Relaxed structures: Pm-3m Ni3Si(110) on Pnma SrCaSn(100)

6 cells of Ni3Si(110) on 2 of SrCaSn(100), with [1-10] along [001]; the film is strained by −0.9% and −1.8% in the plane and +1.1% along its normal. The learned potential PET-MAD placed the film on the substrate, for up to three pairs of terminations. DFT then relaxed up to 6 Å on each side of the interface, with the rest of the substrate held and the rest of the film rigid, and the same atoms of each slab alone.

The strained slab of Pm-3m Ni3Si(110) alone (90 Ni and 30 Si atoms), relaxed in r2SCAN+rVV10:
120
Lattice="0 9.6068 0 -10.2823 0 0 0 0 24" pbc="T T F"
Ni -7.282 3.701 6.508
Ni -3.855 3.702 6.508
Ni -0.428 3.701 6.508
Ni -7.282 8.506 6.508
Ni -3.855 8.505 6.508
Ni -0.428 8.505 6.508
Si -7.282 1.3 6.651
Si -3.855 1.3 6.651
Si -0.427 1.3 6.651
Si -7.282 6.104 6.651
Si -3.855 6.103 6.65
Si -0.427 6.104 6.651
Ni -8.996 0.101 7.664
Ni -5.568 0.1 7.665
Ni -2.141 0.1 7.665
Ni -8.996 2.5 7.665
Ni -5.568 2.499 7.665
Ni -2.142 2.499 7.665
Ni -8.996 4.905 7.663
Ni -5.569 4.904 7.665
Ni -2.141 4.904 7.665
Ni -8.996 7.304 7.666
Ni -5.569 7.303 7.664
Ni -2.141 7.303 7.664
Si -7.282 3.701 8.934
Si -3.854 3.702 8.934
Si -0.427 3.701 8.934
Si -7.282 8.505 8.934
Si -3.855 8.505 8.934
Si -0.427 8.505 8.934
Ni -7.282 1.299 8.981
Ni -3.855 1.3 8.982
Ni -0.428 1.3 8.981
Ni -7.282 6.103 8.982
Ni -3.855 6.103 8.981
Ni -0.428 6.103 8.981
Ni -8.996 0.095 10.17
Ni -5.569 0.096 10.171
Ni -2.141 0.096 10.171
Ni -8.996 2.502 10.172
Ni -5.569 2.503 10.171
Ni -2.141 2.504 10.171
Ni -8.996 4.898 10.17
Ni -5.568 4.899 10.171
Ni -2.141 4.899 10.171
Ni -8.996 7.306 10.172
Ni -5.568 7.307 10.171
Ni -2.141 7.307 10.171
Si -7.282 1.299 11.43
Si -3.854 1.299 11.43
Si -0.427 1.299 11.43
Ni -7.283 3.701 11.404
Ni -3.855 3.701 11.404
Ni -0.428 3.701 11.404
Si -7.282 6.102 11.43
Si -3.854 6.103 11.43
Si -0.427 6.102 11.43
Ni -7.282 8.504 11.403
Ni -3.855 8.504 11.404
Ni -0.428 8.504 11.404
Ni -8.996 0.098 12.642
Ni -5.569 0.098 12.642
Ni -2.141 0.098 12.642
Ni -8.996 2.499 12.642
Ni -5.569 2.499 12.642
Ni -2.141 2.499 12.642
Ni -8.996 4.901 12.642
Ni -5.569 4.901 12.642
Ni -2.141 4.901 12.642
Ni -8.996 7.303 12.642
Ni -5.569 7.303 12.642
Ni -2.141 7.303 12.642
Ni -7.282 1.299 13.869
Ni -3.855 1.299 13.869
Ni -0.428 1.299 13.869
Si -7.28 3.701 13.87
Si -3.853 3.701 13.87
Si -0.426 3.701 13.87
Ni -7.282 6.103 13.869
Ni -3.855 6.103 13.869
Ni -0.428 6.103 13.869
Si -7.28 8.505 13.87
Si -3.853 8.505 13.87
Si -0.426 8.505 13.87
Ni -8.996 0.1 15.075
Ni -5.568 0.1 15.075
Ni -2.141 0.1 15.075
Ni -8.996 2.5 15.077
Ni -5.569 2.5 15.077
Ni -2.141 2.5 15.077
Ni -8.996 4.903 15.075
Ni -5.568 4.903 15.075
Ni -2.141 4.903 15.075
Ni -8.996 7.303 15.077
Ni -5.569 7.303 15.077
Ni -2.141 7.303 15.077
Ni -7.282 3.703 16.309
Ni -3.855 3.703 16.309
Ni -0.427 3.703 16.309
Ni -7.282 8.507 16.309
Ni -3.855 8.507 16.309
Ni -0.427 8.507 16.309
Si -7.28 1.301 16.383
Si -3.853 1.301 16.383
Si -0.425 1.301 16.383
Si -7.28 6.105 16.383
Si -3.853 6.105 16.383
Si -0.425 6.105 16.383
Ni -8.995 0.127 17.463
Ni -5.567 0.127 17.463
Ni -2.14 0.127 17.463
Ni -8.995 2.477 17.463
Ni -5.568 2.477 17.463
Ni -2.14 2.477 17.463
Ni -8.995 4.931 17.463
Ni -5.567 4.931 17.463
Ni -2.14 4.931 17.463
Ni -8.995 7.281 17.463
Ni -5.568 7.281 17.463
Ni -2.14 7.281 17.463
